Relaxed point defects in Sc2AgGa (Fm-3m)

Each is one defect in a periodic cell, named by the atoms that it adds and removes. Nearby atoms may have rearranged, and its site needn't be the most stable one. Unless it was free, the lattice is the bulk crystal's, which may come from another functional.

One Ga vacancy (Ag12Ga11Sc24), relaxed in r2SCAN:
47
Lattice="0 6.7715 -6.7715 0 -6.7715 -6.7715 -10.1572 0 10.1572" pbc="T T T"
Sc -1.702 -1.684 -8.477
Sc -1.683 1.684 -8.452
Ag -3.326 -3.386 -6.767
Ga -0.041 -3.386 -6.774
Ga -3.396 0.004 -6.775
Ag -3.379 3.386 -6.774
Sc -1.693 -5.107 -5.079
Sc -5.102 -1.729 -5.101
Sc -1.693 -1.665 -5.079
Sc -5.083 1.695 -5.089
Sc -1.693 1.697 -5.079
Sc -1.693 5.074 -5.079
Ag -6.794 -3.386 -3.359
Ga -3.345 -3.386 -3.384
Ag -0.06 -3.386 -3.39
Ag -10.12 -0.003 -3.39
Ga -6.771 0 -3.386
Ag -3.423 0.003 -3.382
Ga -3.401 3.386 -3.386
Ag -0.007 3.386 -3.384
Sc -5.08 -5.064 -1.697
Sc -8.46 -1.695 -1.683
Sc -5.08 -1.707 -1.697
Sc -1.683 -1.684 -1.68
Sc -8.441 1.729 -1.67
Sc -5.114 1.722 -1.654
Sc -1.702 1.684 -1.705
Sc -5.114 5.049 -1.654
Ag -6.771 -6.744 0
Ga -6.771 -3.386 0
Ga -10.147 -0.004 0.003
Ag -6.771 -0.027 0
Ga -3.396 -0.004 -0.003
Sc -8.463 -5.064 1.697
Sc -8.463 -1.707 1.697
Sc -5.083 -1.695 1.683
Sc -8.429 1.722 1.654
Sc -5.102 1.729 1.67
Sc -8.429 5.049 1.654
Ag -6.749 -3.386 3.359
Ag -10.12 0.003 3.382
Ga -6.771 0 3.386
Ag -3.423 -0.003 3.39
Ga -10.142 3.386 3.386
Sc -8.441 -1.729 5.101
Sc -8.46 1.695 5.089
Ga -10.147 0.004 6.775
